Relaxed structures: Fm-3m Ag(111) on P-31m InSiTe3(0001)

19 cells of Ag(111) on 3 of InSiTe3(0001), with [2-53] along [1-100]; the film is strained by −2.5% and −2.5% in the plane and +2.2% along its normal. The learned potential PET-MAD placed the film on the substrate, for up to three pairs of terminations. DFT then relaxed up to 6 Å on each side of the interface, with the rest of the substrate held and the rest of the film rigid, and the same atoms of each slab alone.

The interface (Ag95In24Si24Te72), relaxed in r2SCAN+rVV10:
215
Lattice="0 12.2628 0 -10.6199 -6.1314 0 0 0 51.2" pbc="T T F"
Te -9.421 -4.061 6.811
Te -5.884 -2.082 6.809
Te -9.483 -0.005 6.81
Te -2.403 -0.005 6.81
Te -5.881 2.07 6.811
Te -9.424 4.049 6.809
Te -2.344 4.049 6.809
Te -5.943 6.126 6.81
Te -2.341 8.202 6.811
Si -7.083 -0.005 7.549
Si -3.543 6.126 7.549
Si -0.003 12.258 7.549
In -7.079 -4.085 8.7
In -10.618 -2.044 8.7
In -3.539 2.046 8.7
In -7.078 4.087 8.7
In 0.001 8.177 8.7
In -3.538 10.218 8.7
Si -7.08 0 9.849
Si 0 0 9.849
Si -3.54 6.132 9.849
Te -8.279 -2.077 10.589
Te -4.682 0 10.589
Te -8.279 2.077 10.589
Te -1.199 2.077 10.589
Te -4.739 4.055 10.589
Te -8.222 6.131 10.589
Te -1.142 6.131 10.589
Te -4.739 8.208 10.589
Te -1.199 10.186 10.589
Te -9.421 -4.055 14
Te -5.881 -2.077 14
Te -9.478 0 14
Te -2.398 0 14
Te -5.881 2.077 14
Te -9.421 4.055 14
Te -2.341 4.055 14
Te -5.938 6.131 14
Te -2.341 8.208 14
Si -7.08 0 14.742
Si 0 0 14.742
Si -3.54 6.131 14.742
In -7.08 -4.088 15.897
In -3.54 -2.044 15.897
In -3.54 2.044 15.897
In -7.08 4.088 15.897
In 0 4.088 15.897
In 0 8.175 15.897
Si -7.08 0 17.053
Si 0 0 17.053
Si -3.54 6.131 17.053
Te -8.279 -2.077 17.795
Te -4.682 0 17.795
Te -8.279 2.077 17.795
Te -1.199 2.077 17.795
Te -4.739 4.055 17.795
Te -8.222 6.131 17.795
Te -1.142 6.131 17.795
Te -4.739 8.208 17.795
Te -1.199 10.186 17.795
Te -9.421 -4.055 21.206
Te -5.881 -2.077 21.206
Te -9.478 0 21.206
Te -2.398 0 21.206
Te -5.881 2.077 21.206
Te -9.421 4.055 21.206
Te -2.341 4.055 21.206
Te -5.938 6.131 21.206
Te -2.341 8.208 21.206
Si -7.08 0 21.948
Si 0 0 21.948
Si -3.54 6.131 21.948
In -7.08 -4.088 23.104
In -3.54 -2.044 23.104
In -3.54 2.044 23.104
In -7.08 4.088 23.104
In 0 4.088 23.104
In 0 8.175 23.104
Si -7.08 0 24.259
Si 0 0 24.259
Si -3.54 6.131 24.259
Te -8.279 -2.077 25.001
Te -4.682 0 25.001
Te -8.279 2.077 25.001
Te -1.199 2.077 25.001
Te -4.739 4.055 25.001
Te -8.222 6.131 25.001
Te -1.142 6.131 25.001
Te -4.739 8.208 25.001
Te -1.199 10.186 25.001
Te -9.416 -4.07 28.3
Te -5.894 -2.066 28.269
Te -9.432 -0.01 28.255
Te -2.369 0.014 28.276
Te -5.881 2.051 28.294
Te -9.432 4.104 28.256
Te -2.368 4.069 28.274
Te -5.922 6.145 28.263
Te -2.371 8.176 28.282
Si -7.064 -0.013 29.092
Si -0.001 0.015 29.101
Si -3.562 6.117 29.092
In -10.608 2.048 30.044
In -3.537 -2.027 30.102
In -7.075 4.095 30.099
In -0.012 4.094 30.092
In -3.534 2.041 30.154
In -7.063 8.18 30.164
Si -7.08 -0.012 31.412
Si -10.616 6.13 31.422
Si -3.551 6.116 31.413
Te -8.31 2.065 32.101
Te -1.133 6.133 32.093
Te -1.183 10.153 32.111
Te -8.309 -2.068 32.189
Te -4.688 -0.049 32.202
Te -1.175 2.088 32.2
Te -4.771 4.049 32.188
Te -8.224 6.102 32.204
Te -4.702 8.208 32.208
Ag -10.145 -2.752 34.802
Ag -4.534 -2.103 34.803
Ag -9.017 -0.182 34.836
Ag -3.422 0.479 34.849
Ag -5.104 2.72 34.846
Ag -2.323 3.054 34.841
Ag -9.575 4.664 34.841
Ag -6.785 4.973 34.811
Ag -8.464 7.254 34.85
Ag -5.672 7.56 34.849
Ag -2.873 7.892 34.832
Ag -0.076 8.218 34.806
Ag -7.327 -2.44 34.857
Ag -6.218 0.149 34.858
Ag -0.633 0.798 34.864
Ag -7.896 2.393 34.867
Ag -3.99 5.308 34.857
Ag -1.197 5.638 34.863
Ag -1.749 10.481 34.864
Ag -9.923 -4.372 37.219
Ag -7.134 -4.055 37.221
Ag -8.815 -1.798 37.239
Ag -6.012 -1.479 37.22
Ag -3.221 -1.154 37.219
Ag -10.483 0.467 37.224
Ag -7.691 0.776 37.236
Ag -4.899 1.117 37.242
Ag -2.109 1.431 37.245
Ag -9.375 3.046 37.227
Ag -6.578 3.369 37.219
Ag -3.776 3.689 37.247
Ag -0.983 4.016 37.216
Ag -8.247 5.622 37.239
Ag -5.463 5.951 37.22
Ag -2.671 6.275 37.228
Ag -4.338 8.54 37.236
Ag -1.544 8.849 37.225
Ag -0.422 11.444 37.235
Ag -8.607 -3.439 39.626
Ag -5.813 -3.117 39.626
Ag -10.284 -1.18 39.626
Ag -7.49 -0.858 39.626
Ag -4.695 -0.535 39.626
Ag -1.9 -0.212 39.626
Ag -9.166 1.401 39.626
Ag -6.372 1.724 39.626
Ag -3.577 2.047 39.626
Ag -0.782 2.369 39.626
Ag -8.049 3.983 39.626
Ag -5.254 4.306 39.626
Ag -2.459 4.628 39.626
Ag -9.725 6.242 39.626
Ag -6.931 6.565 39.626
Ag -4.136 6.887 39.626
Ag -1.341 7.21 39.626
Ag -3.018 9.469 39.626
Ag -0.223 9.792 39.626
Ag -10.093 -2.795 42.025
Ag -7.298 -2.472 42.025
Ag -4.503 -2.15 42.025
Ag -8.975 -0.214 42.025
Ag -6.18 0.109 42.025
Ag -3.386 0.432 42.025
Ag -0.591 0.755 42.025
Ag -7.857 2.368 42.025
Ag -5.062 2.691 42.025
Ag -2.268 3.014 42.025
Ag -9.534 4.627 42.025
Ag -6.739 4.95 42.025
Ag -3.945 5.272 42.025
Ag -1.15 5.595 42.025
Ag -8.416 7.209 42.025
Ag -5.621 7.531 42.025
Ag -2.827 7.854 42.025
Ag -0.032 8.177 42.025
Ag -1.709 10.436 42.025
Ag -9.909 -4.407 44.439
Ag -7.114 -4.085 44.439
Ag -8.791 -1.826 44.439
Ag -5.996 -1.503 44.439
Ag -3.201 -1.18 44.439
Ag -10.468 0.433 44.439
Ag -7.673 0.756 44.439
Ag -4.878 1.079 44.439
Ag -2.083 1.401 44.439
Ag -9.35 3.015 44.439
Ag -6.555 3.338 44.439
Ag -3.76 3.66 44.439
Ag -0.966 3.983 44.439
Ag -8.232 5.597 44.439
Ag -5.437 5.919 44.439
Ag -2.643 6.242 44.439
Ag -4.319 8.501 44.439
Ag -1.525 8.824 44.439
Ag -0.407 11.405 44.439

The strained slab of Fm-3m Ag(111) alone (Ag95), relaxed in r2SCAN+rVV10:
95
Lattice="0 12.2628 0 -10.6199 -6.1314 0 0 0 23.04" pbc="T T F"
Ag -10.124 -2.764 6.707
Ag -7.33 -2.441 6.705
Ag -4.536 -2.119 6.706
Ag -9.007 -0.183 6.706
Ag -6.212 0.141 6.707
Ag -3.417 0.463 6.707
Ag -0.623 0.786 6.706
Ag -7.889 2.399 6.706
Ag -5.094 2.722 6.708
Ag -2.299 3.045 6.706
Ag -9.565 4.658 6.706
Ag -6.772 4.981 6.707
Ag -3.976 5.303 6.707
Ag -1.182 5.626 6.706
Ag -8.448 7.24 6.706
Ag -5.653 7.562 6.706
Ag -2.858 7.885 6.708
Ag -0.063 8.209 6.706
Ag -1.74 10.467 6.706
Ag -9.938 -4.376 9.127
Ag -7.143 -4.053 9.126
Ag -8.82 -1.794 9.127
Ag -6.026 -1.471 9.126
Ag -3.231 -1.149 9.126
Ag -10.497 0.465 9.127
Ag -7.702 0.787 9.127
Ag -4.907 1.11 9.127
Ag -2.113 1.433 9.127
Ag -9.379 3.047 9.127
Ag -6.584 3.369 9.127
Ag -3.789 3.692 9.127
Ag -0.995 4.014 9.126
Ag -8.261 5.628 9.128
Ag -5.467 5.951 9.125
Ag -2.672 6.273 9.128
Ag -4.349 8.532 9.128
Ag -1.553 8.855 9.127
Ag -0.436 11.438 9.126
Ag -8.637 -3.403 11.522
Ag -5.842 -3.08 11.522
Ag -10.314 -1.144 11.522
Ag -7.519 -0.821 11.522
Ag -4.724 -0.499 11.522
Ag -1.93 -0.176 11.522
Ag -9.196 1.438 11.522
Ag -6.401 1.76 11.522
Ag -3.607 2.083 11.522
Ag -0.812 2.406 11.522
Ag -8.078 4.019 11.522
Ag -5.283 4.342 11.522
Ag -2.489 4.665 11.522
Ag -9.755 6.278 11.522
Ag -6.96 6.601 11.522
Ag -4.165 6.924 11.522
Ag -1.371 7.246 11.522
Ag -3.048 9.505 11.522
Ag -0.253 9.828 11.522
Ag -10.123 -2.759 13.921
Ag -7.328 -2.436 13.921
Ag -4.533 -2.114 13.921
Ag -9.005 -0.177 13.921
Ag -6.21 0.145 13.921
Ag -3.415 0.468 13.921
Ag -0.621 0.791 13.921
Ag -7.887 2.404 13.921
Ag -5.092 2.727 13.921
Ag -2.297 3.05 13.921
Ag -9.563 4.663 13.921
Ag -6.769 4.986 13.921
Ag -3.974 5.309 13.921
Ag -1.179 5.631 13.921
Ag -8.446 7.245 13.921
Ag -5.651 7.568 13.921
Ag -2.856 7.89 13.921
Ag -0.061 8.213 13.921
Ag -1.738 10.472 13.921
Ag -9.938 -4.371 16.335
Ag -7.144 -4.048 16.335
Ag -8.82 -1.789 16.335
Ag -6.026 -1.467 16.335
Ag -3.231 -1.144 16.335
Ag -10.497 0.47 16.335
Ag -7.702 0.792 16.335
Ag -4.908 1.115 16.335
Ag -2.113 1.438 16.335
Ag -9.379 3.051 16.335
Ag -6.585 3.374 16.335
Ag -3.79 3.697 16.335
Ag -0.995 4.019 16.335
Ag -8.261 5.633 16.335
Ag -5.467 5.956 16.335
Ag -2.672 6.278 16.335
Ag -4.349 8.537 16.335
Ag -1.554 8.86 16.335
Ag -0.436 11.442 16.335
